Relaxed surfaces of TbFeAl (Amm2)

Miller indices refer to the conventional cell with roughly a = 8.7 Å, b = 5.5 Å, c = 9.5 Å. A slab's termination, or an adsorbate's site, needn't be the most stable one. Unless it was free, the lattice is the bulk crystal's, which may come from another functional.

A (001) slab (24 Al, 24 Fe and 24 Tb atoms), relaxed in r2SCAN with the first 24 atoms held:
72
Lattice="5.4744 0 0 0 17.2965 0 0 0 27.9673" pbc="T T F"
Tb 0 2.619 12.418
Al 2.737 4.324 12.414
Tb 0 6.029 12.418
Tb 0 11.268 12.418
Al 2.737 12.972 12.414
Tb 0 14.677 12.418
Fe 1.483 0 13.167
Fe 3.991 0 13.167
Fe 1.483 8.648 13.167
Fe 3.991 8.648 13.167
Fe 2.737 2.084 13.929
Fe 2.737 6.564 13.929
Fe 2.737 10.732 13.929
Fe 2.737 15.213 13.929
Al 1.392 4.324 14.75
Al 4.083 4.324 14.75
Al 1.392 12.972 14.75
Al 4.083 12.972 14.75
Al 2.737 0 15.504
Al 2.737 8.648 15.504
Tb 0 1.59 15.554
Tb 0 7.058 15.554
Tb 0 10.238 15.554
Tb 0 15.706 15.554
Tb 2.737 2.476 7.604
Al 0 4.324 7.567
Tb 2.737 6.172 7.604
Tb 2.737 11.124 7.604
Al 0 12.972 7.567
Tb 2.737 14.821 7.604
Fe 1.342 0 8.668
Fe 4.132 0 8.668
Fe 1.342 8.648 8.668
Fe 4.132 8.648 8.668
Fe 0 2.044 9.24
Fe 0 6.604 9.24
Fe 0 10.692 9.24
Fe 0 15.252 9.24
Al 1.361 4.324 9.901
Al 4.114 4.324 9.901
Al 1.361 12.972 9.901
Al 4.114 12.972 9.901
Tb 2.737 1.624 10.82
Tb 2.737 7.024 10.82
Tb 2.737 10.272 10.82
Tb 2.737 15.672 10.82
Al 0 0 10.895
Al 0 8.648 10.895
Tb 2.737 2.593 17.122
Al 0 4.324 17.117
Tb 2.737 6.056 17.122
Tb 2.737 11.241 17.122
Al 0 12.972 17.117
Tb 2.737 14.704 17.122
Fe 1.403 0 17.976
Fe 4.072 0 17.976
Fe 1.403 8.648 17.976
Fe 4.072 8.648 17.976
Fe 0 2.092 18.626
Fe 0 6.556 18.626
Fe 0 10.74 18.626
Fe 0 15.205 18.626
Al 1.353 4.324 19.44
Al 4.122 4.324 19.44
Al 1.353 12.972 19.44
Al 4.122 12.972 19.44
Al 0 0 20.111
Al 0 8.648 20.111
Tb 2.737 1.646 20.227
Tb 2.737 7.003 20.227
Tb 2.737 10.294 20.227
Tb 2.737 15.651 20.227

A (001) slab (24 Al, 24 Fe and 24 Tb atoms), relaxed in r2SCAN with the first 30 atoms held:
72
Lattice="5.4744 0 0 0 17.2965 0 0 0 29.5506" pbc="T T F"
Al 0 0 12.364
Tb 2.737 1.59 12.414
Tb 2.737 7.058 12.414
Al 0 8.648 12.364
Tb 2.737 10.238 12.414
Tb 2.737 15.706 12.414
Tb 0 2.619 14.002
Al 2.737 4.324 13.997
Tb 0 6.029 14.002
Tb 0 11.268 14.002
Al 2.737 12.972 13.997
Tb 0 14.677 14.002
Fe 1.483 0 14.75
Fe 3.991 0 14.75
Fe 1.483 8.648 14.75
Fe 3.991 8.648 14.75
Fe 2.737 2.084 15.512
Fe 2.737 6.564 15.512
Fe 2.737 10.732 15.512
Fe 2.737 15.213 15.512
Al 1.392 4.324 16.333
Al 4.083 4.324 16.333
Al 1.392 12.972 16.333
Al 4.083 12.972 16.333
Al 2.737 0 17.088
Tb 0 1.59 17.137
Tb 0 7.058 17.137
Al 2.737 8.648 17.088
Tb 0 10.238 17.137
Tb 0 15.706 17.137
Tb 0 0.001 8.231
Tb 0 8.649 8.231
Al 0 4.325 9.082
Al 0 12.973 9.082
Tb 2.737 2.464 9.225
Tb 2.737 6.185 9.225
Tb 2.737 11.113 9.225
Tb 2.737 14.834 9.225
Fe 1.466 0.001 10.33
Fe 4.009 0.001 10.33
Fe 1.466 8.65 10.33
Fe 4.009 8.65 10.33
Fe 0 2.018 10.675
Fe 0 6.633 10.673
Fe 0 10.667 10.675
Fe 0 15.281 10.673
Al 1.349 4.326 11.458
Al 4.125 4.326 11.458
Al 1.349 12.974 11.458
Al 4.125 12.974 11.458
Tb 2.737 2.635 18.721
Al 0 4.306 18.722
Tb 2.737 11.284 18.721
Al 0 12.954 18.722
Tb 2.737 6.137 18.984
Tb 2.737 14.785 18.984
Fe 1.262 0.019 19.358
Fe 4.212 0.019 19.358
Fe 1.262 8.667 19.358
Fe 4.212 8.667 19.358
Fe 0 6.483 20.145
Fe 0 15.131 20.145
Fe 0 2.002 20.193
Fe 0 10.65 20.193
Al 1.327 4.174 21.058
Al 4.147 4.174 21.058
Al 1.327 12.822 21.058
Al 4.147 12.822 21.058
Al 0 8.474 21.526
Al 0 17.122 21.526
Tb 2.737 1.189 21.653
Tb 2.737 9.838 21.653

A (011) slab (24 Al, 24 Fe and 24 Tb atoms), relaxed in r2SCAN with the first 24 atoms held:
72
Lattice="10.2272 0 0 -4.3988 9.2329 0 0 0 28.0177" pbc="T T F"
Tb 8.9 0.877 12.427
Tb 4.276 3.795 12.427
Tb 1.587 5.493 12.427
Tb -3.037 8.412 12.427
Fe 1.517 2.403 12.513
Fe 4.431 7.019 12.513
Al 5.857 1.178 13.22
Al 7.332 3.514 13.228
Al -1.456 5.794 13.22
Al 0.019 8.131 13.228
Fe 3.263 1.265 13.98
Fe -0.262 3.489 13.98
Fe 6.177 5.881 13.98
Fe 2.653 8.106 13.98
Fe 2.188 3.466 14.683
Fe 5.102 8.082 14.683
Al 0.773 1.224 14.77
Al 3.687 5.841 14.77
Al 5.138 0.039 15.556
Tb 8.029 1.425 15.591
Tb 5.146 3.245 15.591
Al -2.175 4.655 15.556
Tb 0.716 6.041 15.591
Tb -2.167 7.861 15.591
Tb 2.851 1.416 7.701
Tb 0.052 3.183 7.701
Tb 5.765 6.033 7.701
Tb 2.966 7.799 7.701
Fe 0.067 0.107 7.958
Fe 2.982 4.723 7.958
Al 5.877 1.21 8.476
Al 7.312 3.483 8.483
Al -1.436 5.826 8.476
Al -0.001 8.099 8.483
Fe 8.48 1.186 9.265
Fe 4.736 3.549 9.265
Fe 1.167 5.802 9.265
Fe -2.577 8.166 9.265
Fe 0.748 1.186 9.947
Fe 3.663 5.802 9.947
Al 2.195 3.478 10.034
Al 5.11 8.094 10.034
Al 6.594 2.345 10.819
Al -0.719 6.962 10.819
Tb 3.67 0.938 10.87
Tb -0.732 3.716 10.87
Tb 6.584 5.555 10.87
Tb 2.183 8.333 10.87
Fe 0.061 0.097 17.156
Tb 2.846 1.485 17.159
Tb 0.116 3.208 17.159
Fe 2.975 4.714 17.156
Tb 5.761 6.101 17.159
Tb 3.03 7.825 17.159
Al 7.312 3.482 18.045
Al -0.001 8.099 18.045
Al 5.866 1.192 18.059
Al -1.447 5.808 18.059
Fe 8.515 1.169 18.649
Fe 4.706 3.573 18.649
Fe 1.202 5.785 18.649
Fe -2.607 8.189 18.649
Fe 0.754 1.195 19.214
Fe 3.669 5.812 19.214
Al 2.26 3.581 19.404
Al 5.175 8.197 19.404
Tb 3.605 0.928 20.349
Tb -0.712 3.654 20.349
Tb 6.519 5.545 20.349
Tb 2.202 8.27 20.349
Al 6.571 2.309 20.392
Al -0.742 6.926 20.392

A (102) slab (16 Al, 16 Fe and 16 Tb atoms, net moment 0.2 μB), relaxed in r2SCAN with the first 22 atoms held:
48
Lattice="5.4744 0 0 -2.7372 9.8541 0 0 0 31.7805" pbc="T T F"
Tb 0 3.132 12.46
Al 1.392 0.347 13.065
Al 4.083 0.347 13.065
Fe 0 7.841 13.418
Fe -1.254 5.647 13.748
Fe 1.254 5.647 13.748
Tb 2.737 2.989 14.347
Tb 2.737 8.187 15.081
Al 0 1.491 15.16
Fe 0 4.183 15.416
Al 0 6.768 15.8
Tb 0 9.851 15.981
Tb 2.737 5.396 16.605
Al 1.346 2.611 17.21
Al 4.129 2.611 17.21
Fe 0 0.251 17.563
Fe -1.483 7.911 17.894
Fe 1.483 7.911 17.894
Tb 0 5.254 18.492
Tb 2.737 0.597 19.226
Al 2.737 3.755 19.305
Fe 2.737 6.448 19.561
Tb 0 5.001 7.877
Tb 2.737 1.342 8.408
Al -1.383 7.874 8.812
Al 1.383 7.874 8.812
Fe 2.737 5.574 9.327
Fe 1.395 3.459 9.834
Fe 4.08 3.459 9.834
Tb 0 0.729 10.198
Tb 0 5.961 10.945
Al 0 9.134 10.898
Fe 2.737 1.919 11.242
Al 2.737 4.553 11.749
Tb 2.737 7.62 11.819
Al 2.737 9.006 19.958
Tb 0 2.285 20.137
Tb 0 7.607 20.684
Al 1.399 4.855 21.439
Al 4.076 4.855 21.439
Fe 2.737 2.497 21.679
Fe 1.383 0.335 21.921
Fe 4.092 0.335 21.921
Tb 2.737 7.562 22.846
Fe 0 8.678 23.286
Tb 0 2.745 23.404
Al 0 6.074 23.396
Al 2.737 1.222 23.838

A (100) slab (32 Al, 32 Fe and 32 Tb atoms), relaxed in r2SCAN with the first 48 atoms held:
96
Lattice="9.4471 0 0 0 10.9488 0 0 0 32.6765" pbc="T T F"
Fe 3.096 0 12.393
Fe 7.819 2.737 12.393
Fe 3.096 5.474 12.393
Fe 7.819 8.212 12.393
Tb 6.309 0 12.929
Tb 1.585 2.737 12.929
Tb 6.309 5.474 12.929
Tb 1.585 8.212 12.929
Al 1.58 0 14.633
Al 3.917 1.346 14.633
Al 8.64 1.392 14.633
Al 6.304 2.737 14.633
Al 3.917 4.129 14.633
Al 8.64 4.083 14.633
Al 1.58 5.474 14.633
Al 3.917 6.82 14.633
Al 8.64 6.866 14.633
Al 6.304 8.212 14.633
Al 3.917 9.603 14.633
Al 8.64 9.557 14.633
Tb 6.309 0 16.338
Tb 1.585 2.737 16.338
Tb 6.309 5.474 16.338
Tb 1.585 8.212 16.338
Fe 3.096 0 16.874
Fe 7.819 2.737 16.874
Fe 3.096 5.474 16.874
Fe 7.819 8.212 16.874
Tb 9.444 0 17.368
Tb 4.721 2.737 17.368
Tb 9.444 5.474 17.368
Tb 4.721 8.212 17.368
Al 4.671 0 18.958
Fe 2.334 1.254 18.958
Fe 7.057 1.483 18.958
Al 9.395 2.737 18.958
Fe 7.057 3.991 18.958
Fe 2.334 4.22 18.958
Al 4.671 5.474 18.958
Fe 2.334 6.728 18.958
Fe 7.057 6.958 18.958
Al 9.395 8.212 18.958
Fe 7.057 9.466 18.958
Fe 2.334 9.695 18.958
Tb 9.444 0 20.548
Tb 4.721 2.737 20.548
Tb 9.444 5.474 20.548
Tb 4.721 8.212 20.548
Tb 1.56 2.754 7.753
Tb 6.285 10.933 7.752
Fe 3.147 0.262 8.423
Fe 7.869 2.475 8.423
Fe 2.638 5.373 8.549
Tb 8.831 5.444 8.545
Tb 4.113 8.241 8.547
Fe 7.364 8.315 8.548
Tb 4.831 2.961 8.582
Tb 0.109 10.725 8.582
Al 4.718 0.03 10.345
Al 9.441 2.707 10.345
Al 4.672 5.543 10.279
Al 9.396 8.143 10.28
Fe 2.353 1.363 10.361
Fe 7.076 1.374 10.361
Fe 2.364 4.043 10.409
Fe 7.086 3.975 10.375
Fe 7.081 6.832 10.436
Fe 2.358 6.857 10.438
Fe 7.088 9.644 10.409
Fe 2.363 9.709 10.375
Tb 0.022 5.455 11.832
Tb 4.745 8.231 11.832
Tb 4.722 2.741 11.854
Tb 9.445 10.945 11.854
Fe 7.81 2.755 21.029
Fe 3.063 5.499 21
Fe 7.787 8.187 21
Fe 3.087 10.931 21.029
Tb 6.303 0.013 21.591
Tb 1.58 2.724 21.591
Tb 6.28 5.453 21.763
Tb 1.556 8.232 21.763
Al 3.899 6.829 23.199
Al 8.622 6.857 23.199
Al 1.549 0.006 23.278
Al 3.9 1.358 23.34
Al 8.623 1.379 23.34
Al 6.272 2.732 23.278
Al 3.877 4.131 23.256
Al 8.647 4.104 23.27
Al 1.554 5.484 23.29
Al 6.277 8.202 23.29
Al 3.923 9.582 23.27
Al 8.6 9.555 23.256
Tb 1.537 2.744 24.806
Tb 6.261 10.942 24.806
